Relaxed structures: P-3m1 Rb2PtC2(10-10) on Cmcm La3TaO7(100)

2 cells of Rb2PtC2(10-10) on 1 of La3TaO7(100), with [1-21-3] along [010]; the film is strained by +4.7% and +0.4% in the plane and −0.9% along its normal. The learned potential PET-MAD placed the film on the substrate, for up to three pairs of terminations. DFT then relaxed up to 6 Å on each side of the interface, with the rest of the substrate held and the rest of the film rigid, and the same atoms of each slab alone.

The interface (20 C, 24 La, 56 O, 10 Pt, 20 Rb and 8 Ta atoms), relaxed in r2SCAN+rVV10:
138
Lattice="7.5291 0 0 0 7.7489 0 0 0 57.6" pbc="T T F"
La 6.269 1.939 6.988
La 1.255 5.812 6.985
O 4.249 1.937 7.585
O 3.27 5.81 7.588
O 1.351 0.164 7.883
O 1.344 3.712 7.879
O 6.177 4.042 7.884
O 6.182 7.585 7.877
La 3.759 3.874 8.966
La 3.766 7.748 8.962
Ta 0.001 0.001 9.338
O 7.055 1.938 9.323
Ta 7.528 3.874 9.338
O 0.473 5.813 9.316
O 3.924 1.936 10.526
O 3.607 5.812 10.527
O 1.399 0.277 10.664
O 1.405 3.6 10.659
O 6.13 4.15 10.665
O 6.126 7.472 10.659
La 5.926 1.936 11.746
La 1.604 5.811 11.748
La 2.258 1.937 12.236
La 5.271 5.812 12.236
O 0.193 1.937 13.319
O 7.337 5.812 13.319
O 5.162 0.267 13.378
O 5.162 3.608 13.378
O 2.367 4.141 13.378
O 2.367 7.482 13.378
La 0 0 14.769
Ta 3.765 0 14.769
O 3.276 1.937 14.769
La 0 3.875 14.769
Ta 3.765 3.875 14.769
O 4.253 5.812 14.769
O 5.162 0.267 16.16
O 0.193 1.937 16.219
O 5.162 3.608 16.16
O 2.367 4.141 16.16
O 7.337 5.812 16.219
O 2.367 7.482 16.16
La 2.258 1.937 17.302
La 5.271 5.812 17.302
La 6.022 1.937 17.821
La 1.507 5.812 17.821
O 3.957 1.937 18.904
O 3.572 5.812 18.904
O 1.397 0.267 18.963
O 1.397 3.608 18.963
O 6.132 4.141 18.963
O 6.132 7.482 18.963
Ta 0 0 20.354
La 3.765 0 20.354
O 7.041 1.937 20.354
Ta 0 3.875 20.354
La 3.765 3.875 20.354
O 0.488 5.812 20.354
O 1.397 0.267 21.745
O 1.397 3.608 21.745
O 6.132 4.141 21.745
O 6.132 7.482 21.745
O 3.957 1.937 21.804
O 3.572 5.812 21.804
La 6.022 1.937 22.887
La 1.507 5.812 22.887
La 2.216 1.935 23.394
La 5.305 5.81 23.399
O 5.191 0.267 24.544
O 0.183 1.927 24.547
O 5.215 3.608 24.547
O 2.427 4.157 24.465
O 2.381 7.474 24.522
O 7.352 5.817 24.552
Ta 3.77 0.001 25.877
O 3.319 1.94 25.86
Ta 3.763 3.88 25.868
O 4.229 5.816 25.883
La 7.467 3.865 26.036
La 7.508 7.744 26.051
O 5.137 0.181 27.325
O 5.137 3.713 27.308
O 2.361 4.046 27.253
O 2.392 7.577 27.312
O 0.316 1.951 27.486
O 7.18 5.792 27.493
La 2.324 1.949 28.252
La 5.185 5.816 28.29
Rb 5.906 1.973 29.332
Rb 1.626 5.79 29.301
C 0.445 0.461 31.103
C 1.333 1.375 31.096
Pt 2.777 2.871 31.09
C 4.188 4.357 31.084
C 5.07 5.28 31.124
Pt 6.508 6.75 31.116
Rb 7.31 3.688 32.529
Rb 3.54 7.571 32.54
Rb 7.509 0.066 34.141
Rb 3.759 3.954 34.141
Pt 4.577 0.975 35.602
C 6.045 2.425 35.599
C 6.87 3.392 35.606
Pt 0.812 4.849 35.602
C 2.281 6.3 35.599
C 3.106 7.267 35.606
Rb 1.664 1.855 37.126
Rb 5.428 5.73 37.126
Rb 5.606 2.011 38.674
Rb 1.841 5.885 38.674
C 0.398 0.488 40.192
C 1.224 1.455 40.2
Pt 2.695 2.912 40.195
C 4.163 4.362 40.192
C 4.988 5.329 40.2
Pt 6.459 6.786 40.195
Rb 7.311 3.793 41.719
Rb 3.546 7.667 41.719
Rb 7.488 0.074 43.267
Rb 3.723 3.948 43.267
Pt 4.577 0.975 44.788
C 6.045 2.425 44.786
C 6.87 3.392 44.793
Pt 0.812 4.849 44.788
C 2.281 6.3 44.786
C 3.106 7.267 44.793
Rb 1.664 1.908 46.289
Rb 5.428 5.783 46.289
Rb 5.57 2.071 47.785
Rb 1.805 5.945 47.785
C 0.451 0.71 49.332
C 1.339 1.629 49.318
Pt 2.783 3.108 49.34
C 4.216 4.585 49.332
C 5.103 5.504 49.318
Pt 6.548 6.982 49.34
Rb 7.189 3.782 50.698
Rb 3.425 7.657 50.698

The strained slab of P-3m1 Rb2PtC2(10-10) alone (20 C, 10 Pt and 20 Rb atoms), relaxed in r2SCAN+rVV10:
50
Lattice="7.5291 0 0 0 7.7489 0 0 0 34.56" pbc="T T F"
Rb 5.637 2.004 6.777
Rb 1.873 5.879 6.779
C 0.242 0.332 8.136
C 1.129 1.253 8.122
Pt 2.566 2.73 8.129
C 4.006 4.206 8.136
C 4.894 5.127 8.121
Pt 6.331 6.605 8.13
Rb 7.287 3.737 9.687
Rb 3.525 7.612 9.687
Rb 7.454 0.048 11.186
Rb 3.687 3.92 11.186
Pt 4.548 0.985 12.699
C 6.016 2.436 12.696
C 6.841 3.403 12.704
Pt 0.783 4.86 12.699
C 2.252 6.31 12.696
C 3.077 7.277 12.704
Rb 1.635 1.866 14.223
Rb 5.399 5.74 14.223
Rb 5.577 2.021 15.771
Rb 1.812 5.896 15.771
C 0.369 0.498 17.29
C 1.195 1.465 17.297
Pt 2.666 2.922 17.292
C 4.134 4.373 17.29
C 4.959 5.34 17.297
Pt 6.43 6.797 17.292
Rb 7.282 3.803 18.817
Rb 3.517 7.678 18.817
Rb 7.459 0.084 20.364
Rb 3.694 3.958 20.364
Pt 4.548 0.985 21.885
C 6.016 2.436 21.883
C 6.841 3.403 21.89
Pt 0.783 4.86 21.885
C 2.252 6.31 21.883
C 3.077 7.277 21.89
Rb 1.635 1.919 23.386
Rb 5.399 5.793 23.386
Rb 5.541 2.082 24.883
Rb 1.776 5.956 24.883
C 0.422 0.721 26.429
C 1.31 1.64 26.415
Pt 2.754 3.118 26.437
C 4.187 4.595 26.429
C 5.074 5.514 26.415
Pt 6.519 6.993 26.437
Rb 7.16 3.793 27.795
Rb 3.396 7.667 27.795
